Relaxed crystal structures

Ag2AsOF5 (Imm2), relaxed in r2SCAN+rVV10:
{"group": "Imm2", "cell": {"a": 6.125, "b": 7.867, "c": 6.189}, "sites": [["Ag", "4d", 0, 0.2428, 0], ["As", "2a", 0, 0, 0.4419], ["O", "2a", 0, 0, 0.1697], ["F", "2a", 0, 0, 0.7289], ["F", "4c", 0.2933, 0, 0.4665], ["F", "4d", 0, 0.2245, 0.4673]]}

Ge2OF2 (C2/m), relaxed in r2SCAN+rVV10:
{"group": "C2/m", "cell": {"a": 8.697, "b": 7.782, "c": 4.743, "beta": 100.43}, "sites": [["Ge", "4i", 0.2772, 0, 0.5178], ["Ge", "4g", 0, 0.1899, 0], ["O", "4i", 0.1092, 0, 0.2015], ["F", "8j", 0.1729, 0.1713, 0.7011]]}

SnGeOF2 (C2/m), relaxed in r2SCAN+rVV10:
{"group": "C2/m", "cell": {"a": 9.008, "b": 7.685, "c": 4.876, "beta": 98.31}, "sites": [["Sn", "4i", 0.2928, 0, 0.5015], ["Ge", "4g", 0, 0.1895, 0], ["O", "4i", 0.105, 0, 0.1885], ["F", "8j", 0.1696, 0.1847, 0.7048]]}

Hg2TaOF5 (P1), relaxed in r2SCAN+rVV10:
{"group": "P1", "cell": {"a": 5.915, "b": 5.105, "c": 5.159, "alpha": 81.15, "beta": 81.65, "gamma": 100.34}, "sites": [["Ta", "1a", 0, 0, 0], ["O", "1a", 0.0536, 0.8, 0.2981], ["F", "1a", 0.9415, 0.2243, 0.6446], ["F", "1a", 0.7166, 0.0966, 0.1538], ["F", "1a", 0.1721, 0.347, 1.0308], ["F", "1a", 0.271, 0.9569, 0.768], ["F", "1a", 0.8092, 0.7056, -0.1089], ["Hg", "1a", 0.6617, 0.421, 0.5378], ["Hg", "1a", 0.3263, 0.6227, 0.4119]]}

Hg3TaOF5 (P1), relaxed in r2SCAN+rVV10:
{"group": "P1", "cell": {"a": 8.285, "b": 5.059, "c": 5.277, "alpha": 80.91, "beta": 70.55, "gamma": 104.77}, "sites": [["Ta", "1a", 0, 0, 0], ["O", "1a", 0.0404, 0.7975, 0.2731], ["F", "1a", 0.9567, 0.2285, 0.6774], ["F", "1a", 0.7861, 0.0619, 0.2338], ["F", "1a", 0.1478, 0.3692, 0.9842], ["F", "1a", 0.2052, -0.0099, 0.6962], ["F", "1a", 0.8407, 0.6795, 0.9491], ["Hg", "1a", 0.7288, 0.3746, 0.6339], ["Hg", "1a", 0.4946, 0.519, 0.4682], ["Hg", "1a", 0.257, 0.6685, 0.3247]]}

Hg2BOF3 (Pm), relaxed in r2SCAN+rVV10:
{"group": "Pm", "cell": {"a": 4.354, "b": 6.4, "c": 4.748, "beta": 115.39}, "sites": [["Hg", "2c", 0, 0.3024, 0], ["B", "1a", 0.4733, 0, 0.6111], ["O", "1a", 0.7965, 0, 0.8712], ["F", "1a", 0.4919, 0, 0.3191], ["F", "2c", 0.2844, 0.1816, 0.6123]]}

Hg2BOF3 (Cm), relaxed in r2SCAN+rVV10:
{"group": "Cm", "cell": {"a": 6.901, "b": 6.494, "c": 4.802, "beta": 97.98}, "sites": [["Hg", "4b", 0, 0.3047, 0], ["O", "2a", 0.9667, 0, 0.1514], ["B", "2a", 0.9243, 0, 0.4351], ["F", "2a", 0.0944, 0, 0.6381], ["F", "4b", 0.8142, 0.1772, 0.4864]]}

Hg2BOF3 (Cm), relaxed in r2SCAN+rVV10:
{"group": "Cm", "cell": {"a": 7.386, "b": 6.541, "c": 5.062, "beta": 108.4}, "sites": [["Hg", "4b", 0, 0.3065, 0], ["O", "2a", 0.9929, 0, 0.854], ["B", "2a", 0.855, 0, 0.5774], ["F", "2a", 0.6673, 0, 0.5895], ["F", "4b", 0.8768, 0.1759, 0.4263]]}

TiOF2 (P4mm), relaxed in r2SCAN+rVV10:
{"group": "P4mm", "cell": {"a": 3.872, "c": 3.777}, "sites": [["Ti", "1a", 0, 0, 0.05], ["O", "1a", 0, 0, 0.493], ["F", "2c", 0.5, 0, -0.0084]]}

HgC2O2F3 (P-1), relaxed in r2SCAN+rVV10:
{"group": "P-1", "cell": {"a": 10.104, "b": 5.225, "c": 4.86, "alpha": 88.13, "beta": 62.95, "gamma": 105.69}, "sites": [["Hg", "2i", 0.0798, 0.946, 0.1187], ["O", "2i", 0.224, 0.8752, 0.3045], ["O", "2i", 0.1473, 0.4301, 0.2958], ["C", "2i", 0.2278, 0.6349, 0.3318], ["C", "2i", 0.3578, 0.6214, 0.4131], ["F", "2i", 0.3432, 0.3678, 0.5074], ["F", "2i", 0.3545, 0.7608, 0.643], ["F", "2i", 0.4983, 0.7309, 0.159]]}

Hg2BOF3 (P21/m), relaxed in r2SCAN+rVV10:
{"group": "P2_1/m", "cell": {"a": 4.059, "b": 11.615, "c": 4.978, "beta": 108.15}, "sites": [["Hg", "4f", 0.4011, 0.0942, 0.0761], ["O", "2e", 0.2278, 0.25, 0.2041], ["B", "2e", 0.1745, 0.25, 0.4757], ["F", "2e", 0.4876, 0.25, 0.7066], ["F", "4f", 0.9914, 0.1496, 0.5045]]}

Hg2BOF3 (Pnma), relaxed in r2SCAN+rVV10:
{"group": "Pnma", "cell": {"a": 9.994, "b": 10.671, "c": 4.042}, "sites": [["Hg", "8d", 0.0431, 0.0896, 0.8234], ["O", "4c", 0.1049, 0.25, 0.5506], ["B", "4c", 0.2376, 0.25, 0.4078], ["F", "4c", 0.3408, 0.25, 0.647], ["F", "8d", 0.2542, 0.1408, 0.2154]]}
